Relaxed surfaces of C3V4S2 (P-3m1)

Miller indices refer to the conventional cell with roughly a = 3.0 Å, c = 13.2 Å. A slab's termination, or an adsorbate's site, needn't be the most stable one. Unless it was free, the lattice is the bulk crystal's, which may come from another functional.

A (0001) slab (3 C, 2 S and 4 V atoms), relaxed in r2SCAN:
9
Lattice="2.9967 0 0 -1.4984 2.5952 0 0 0 24.6462" pbc="T T F"
S 1.498 0.865 7.279
V 0 0 8.849
C 0 1.73 9.958
V 1.498 0.865 11.101
C 0 0 12.323
V 0 1.73 13.545
C 1.498 0.865 14.688
V 0 0 15.797
S 0 1.73 17.367
